Relaxed surfaces of Pd6ScTi (Fm-3m)

Miller indices refer to the conventional cell with roughly a = 7.9 Å. A slab's termination, or an adsorbate's site, needn't be the most stable one. Unless it was free, the lattice is the bulk crystal's, which may come from another functional.

A (111) slab (18 Pd, 3 Sc and 3 Ti atoms), relaxed in r2SCAN with the first 8 atoms held:
24
Lattice="5.5583 0 0 -2.7792 4.8137 0 0 0 26.2459" pbc="T T F"
Ti 0 0 11.988
Pd 2.779 0 11.988
Pd -1.39 2.407 11.988
Pd 1.39 2.407 11.988
Pd 0 1.605 14.258
Sc 2.779 1.605 14.258
Pd -1.39 4.011 14.258
Pd 1.39 4.011 14.258
Pd 0 1.609 7.43
Pd -1.386 4.009 7.43
Pd 1.386 4.009 7.43
Ti 2.779 1.605 7.677
Sc 0 3.209 9.631
Pd 1.389 0.802 9.715
Pd 4.17 0.802 9.715
Pd 2.779 3.21 9.715
Pd 1.386 0.8 16.525
Pd 4.172 0.8 16.525
Pd 2.779 3.213 16.525
Ti 0 3.209 16.626
Sc 0 0 18.736
Pd -1.37 2.418 18.767
Pd 1.37 2.418 18.767
Pd 0 4.791 18.767

A (110) slab (24 Pd, 4 Sc and 4 Ti atoms), relaxed in r2SCAN:
32
Lattice="5.5583 0 0 0 7.8607 0 0 0 26.0167" pbc="T T F"
Pd 1.429 1.871 7.582
Pd 4.13 1.871 7.582
Pd 0 3.941 8.91
Sc 2.779 3.902 8.865
Pd 0 7.811 8.873
Ti 2.779 0.14 9.055
Pd 1.411 5.904 10.145
Pd 4.147 5.904 10.145
Pd 1.385 1.981 10.265
Pd 4.174 1.981 10.265
Ti 0 4.012 11.588
Pd 2.779 3.957 11.61
Sc 0 7.829 11.601
Pd 2.779 7.849 11.633
Pd 1.39 1.967 13.012
Pd 4.168 1.967 13.012
Pd 1.389 5.897 13.004
Pd 4.169 5.897 13.004
Pd 0 0.026 14.407
Ti 2.779 0.082 14.429
Pd 0 3.918 14.383
Sc 2.779 3.899 14.416
Pd 1.394 5.911 15.752
Pd 4.164 5.911 15.752
Pd 1.368 1.974 15.872
Pd 4.19 1.974 15.872
Ti 0 4.07 16.962
Pd 2.779 0.01 17.107
Pd 2.779 3.88 17.144
Sc 0 7.832 17.152
Pd 1.35 5.802 18.435
Pd 4.208 5.802 18.435

A (331) slab (36 Pd, 6 Sc and 6 Ti atoms), relaxed in r2SCAN with the first 16 atoms held:
48
Lattice="5.5583 0 0 2.7792 12.1141 0 0 0 24.8185" pbc="T T F"
Pd 2.779 5.101 11.057
Ti 5.558 5.101 11.057
Pd 4.169 11.158 11.057
Pd 6.948 11.158 11.057
Pd 2.779 1.275 11.958
Sc 5.558 1.275 11.958
Pd 4.169 7.332 11.958
Pd 6.948 7.332 11.958
Pd 1.39 3.507 12.86
Pd 4.169 3.507 12.86
Ti 2.779 9.564 12.86
Pd 5.558 9.564 12.86
Sc 2.779 5.738 13.762
Pd 5.558 5.738 13.762
Pd 4.169 11.795 13.762
Pd 6.948 11.795 13.762
Pd 5.558 8.31 7.516
Pd 1.429 2.133 7.583
Pd 4.13 2.133 7.583
Ti 2.779 8.402 7.797
Pd 4.168 10.55 8.303
Pd 6.949 10.55 8.303
Sc 2.779 4.402 8.381
Pd 5.558 4.469 8.427
Pd 4.148 6.67 9.171
Pd 6.969 6.67 9.171
Pd 5.558 0.605 9.284
Ti 2.779 0.677 9.339
Sc 5.558 8.959 10.077
Pd 1.389 2.874 10.174
Pd 4.17 2.874 10.174
Pd 2.779 8.929 10.174
Pd 4.16 7.981 14.638
Pd 6.957 7.981 14.638
Pd 5.558 1.934 14.667
Ti 2.779 1.852 14.751
Pd 2.779 10.2 15.538
Pd 1.367 4.193 15.633
Pd 4.191 4.193 15.633
Sc 5.558 10.185 15.596
Ti 5.558 6.464 16.249
Pd 1.398 0.337 16.463
Pd 4.16 0.337 16.463
Pd 2.779 6.326 16.451
Pd 2.779 2.545 17.244
Sc 5.558 2.546 17.205
Pd 4.205 8.476 17.282
Pd 6.912 8.476 17.282

A (100) slab (18 Pd, 3 Sc and 3 Ti atoms), relaxed in r2SCAN with the first 8 atoms held:
24
Lattice="5.5583 0 0 0 5.5583 0 0 0 24.7259" pbc="T T F"
Pd 1.39 1.39 11.38
Pd 4.169 1.39 11.38
Pd 1.39 4.169 11.38
Pd 4.169 4.169 11.38
Ti 0 0 13.346
Pd 2.779 0 13.346
Pd 0 2.779 13.346
Sc 2.779 2.779 13.346
Pd 1.409 1.409 7.504
Pd 4.149 1.409 7.504
Pd 1.409 4.149 7.504
Pd 4.149 4.149 7.504
Ti 2.779 2.779 9.304
Sc 0 0 9.376
Pd 2.779 0 9.407
Pd 0 2.779 9.407
Pd 1.383 1.383 15.351
Pd 4.176 1.383 15.351
Pd 1.383 4.176 15.351
Pd 4.176 4.176 15.351
Ti 2.779 2.779 17.032
Sc 0 0 17.282
Pd 2.779 0 17.294
Pd 0 2.779 17.294
